Relaxed surfaces of La2FeIr3 (R-3m)

Miller indices refer to the conventional cell with roughly a = 5.5 Å, c = 12.9 Å. A slab's termination, or an adsorbate's site, needn't be the most stable one. Unless it was free, the lattice is the bulk crystal's, which may come from another functional.

A (20-25) slab (12 Fe, 36 Ir and 24 La atoms), relaxed in r2SCAN:
72
Lattice="11.2826 0 0 2.8626 11.5673 0 0 0 26.0263" pbc="T T F"
Fe 11.334 0.501 7.901
La 11.305 4.717 8.091
La 5.648 4.793 8.114
Ir 5.688 7.798 8.83
Ir 11.325 7.773 8.825
Ir 1.571 2.094 8.885
Ir 9.785 2.105 8.906
Ir 4.267 2.142 8.982
Ir 7.067 2.143 9.004
La 5.812 10.741 9.125
La 11.238 10.758 9.141
La 8.514 8.216 9.162
La 2.866 8.412 9.158
Fe 2.864 4.056 9.708
Fe 8.439 4.062 9.705
Ir 11.292 0.171 10.305
Ir 5.668 0.306 10.391
Ir 4.291 5.991 10.445
Ir 12.68 5.951 10.402
Ir 9.936 5.947 10.457
Ir 7.049 5.994 10.477
La 11.297 3.21 11.187
Fe 11.317 8.14 11.245
La 5.656 3.312 11.263
Fe 5.682 8.16 11.261
La 2.847 1.382 11.575
La 8.468 1.402 11.586
Ir 4.249 10.145 11.944
Ir 7.147 10.142 11.939
Ir 12.769 10.127 11.903
Ir 9.886 10.138 11.957
Ir 2.823 4.338 12.247
Ir 8.489 4.358 12.265
La 2.847 7.315 12.617
La 8.497 7.366 12.686
Fe 5.657 0.639 13.017
Fe 11.291 0.602 13.011
La 11.313 5.442 13.343
La 5.681 5.492 13.412
Ir 11.322 8.45 13.763
Ir 5.705 8.47 13.781
Ir 1.381 2.665 14.089
Ir 4.278 2.663 14.085
Ir 7.042 2.682 14.126
Ir 9.924 2.67 14.071
La 11.343 11.406 14.442
La 5.68 11.426 14.453
Fe 2.845 4.648 14.767
Fe 8.494 4.668 14.784
La 2.872 9.496 14.765
La 8.513 9.599 14.841
Ir 11.28 0.935 15.638
Ir 4.237 6.816 15.583
Ir 12.761 6.813 15.551
Ir 7.13 6.857 15.626
Ir 9.874 6.861 15.57
Ir 5.656 1.071 15.724
Fe 11.371 8.746 16.323
Fe 5.665 8.752 16.32
La 8.571 2.05 16.887
La 2.717 2.067 16.904
La 5.662 4.397 16.871
La 11.296 4.591 16.866
Ir 4.261 10.666 17.045
Ir 12.744 10.665 17.024
Ir 6.957 10.714 17.143
Ir 10.026 10.704 17.122
Ir 2.837 5.009 17.198
Ir 8.488 5.035 17.203
La 2.881 8.012 17.914
La 8.504 8.091 17.937
Fe 5.614 0.74 18.128

A (01-15) slab (12 Fe, 36 Ir and 24 La atoms), relaxed in r2SCAN:
72
Lattice="9.561 0 0 3.322 10.7708 0 0 0 28.8029" pbc="T T F"
Ir 7.686 3.517 8.212
La 3.229 4.84 8.419
La 4.818 10.454 8.46
La 7.329 0.754 8.841
La 8.968 6.007 8.846
Fe 9.945 2.827 8.997
Fe 11.866 8.151 8.984
Ir 5.169 2.833 9.142
Ir 4.271 0.114 9.159
Ir 5.999 5.483 9.15
Ir 6.832 8.255 9.165
Ir 2.672 2.159 9.915
Ir 4.411 7.474 9.957
La 9.144 8.969 10.79
Ir 11.436 6.713 10.926
Ir 12.298 9.568 10.926
Ir 9.773 1.331 10.987
La 7.529 3.572 10.986
Ir 10.666 4.172 10.988
Fe 5.033 1.39 11.207
Fe 6.707 6.783 11.204
La 4.259 4.579 11.476
La 5.905 9.975 11.481
Ir 7.301 0.675 12.108
Ir 8.989 6.102 12.071
La 2.425 2.201 12.992
La 4.067 7.593 12.979
Fe 9.533 0.009 13.245
Fe 11.208 5.391 13.231
Ir 5.626 2.669 13.399
Ir 6.443 5.396 13.379
Ir 7.287 8.083 13.354
Ir 8.134 10.758 13.368
La 10.467 8.583 13.557
La 8.821 3.162 13.686
Ir 3.94 4.683 14.402
Ir 5.601 10.068 14.402
La 8.62 6.204 15.118
La 6.973 0.782 15.248
Ir 1.437 3.969 15.426
Ir 2.254 6.697 15.405
Ir 3.068 9.378 15.436
Ir 0.593 1.283 15.45
Fe 6.233 3.974 15.574
Fe 7.907 9.356 15.559
La 3.813 1.772 15.825
La 5.455 7.164 15.813
Ir 8.452 3.264 16.734
Ir 10.14 8.691 16.697
La 3.621 4.786 17.328
La 5.297 10.162 17.323
Fe 1.173 2.583 17.6
Fe 2.847 7.975 17.597
Ir 6.775 5.194 17.817
La 9.911 5.793 17.819
Ir 7.668 8.035 17.817
Ir 6.004 2.653 17.878
Ir 8.465 10.568 17.878
La 8.297 0.397 18.015
Ir 3.469 1.892 18.847
Ir 5.208 7.206 18.889
Ir 1.048 1.111 19.64
Ir 3.608 9.251 19.645
Ir 1.88 3.882 19.654
Ir 2.711 6.532 19.662
Fe 5.575 1.214 19.82
Fe 7.495 6.539 19.807
La 8.473 3.359 19.959
La 10.111 8.612 19.963
La 6.383 9.684 20.344
La 4.651 4.526 20.385
Ir 9.755 5.848 20.593

A (0001) slab (6 Fe, 18 Ir and 12 La atoms), relaxed in r2SCAN:
36
Lattice="5.6357 0 0 0 9.7742 0 0 0 27.9439" pbc="T T F"
Fe 0 0.047 8.116
La 2.818 1.824 8.316
La 0 6.389 8.444
Ir 0 1.792 9.782
Ir 1.479 8.956 9.822
Ir 4.156 8.956 9.822
Ir 1.442 4.132 9.897
Ir 4.194 4.132 9.897
Ir 2.818 6.562 9.944
La 2.818 1.641 11.432
La 0 6.582 11.518
Fe 0 3.313 11.889
Fe 2.818 8.141 11.948
La 0 0.042 12.372
La 2.818 4.913 12.44
Ir 1.409 2.455 13.924
Ir 4.226 2.455 13.924
Ir 2.818 0.028 13.972
Ir 0 4.915 13.971
Ir 1.409 7.375 14.019
Ir 4.226 7.375 14.019
La 2.818 4.918 15.503
La 0 0.015 15.571
Fe 2.818 1.69 15.995
Fe 0 6.518 16.054
La 0 3.249 16.425
La 2.818 8.191 16.512
Ir 2.818 3.269 17.998
Ir 1.442 5.699 18.046
Ir 4.193 5.699 18.046
Ir 1.479 0.875 18.121
Ir 4.157 0.875 18.121
Ir 0 8.039 18.162
La 0 3.444 19.499
La 2.818 8.005 19.627
Fe 0 0.01 19.827
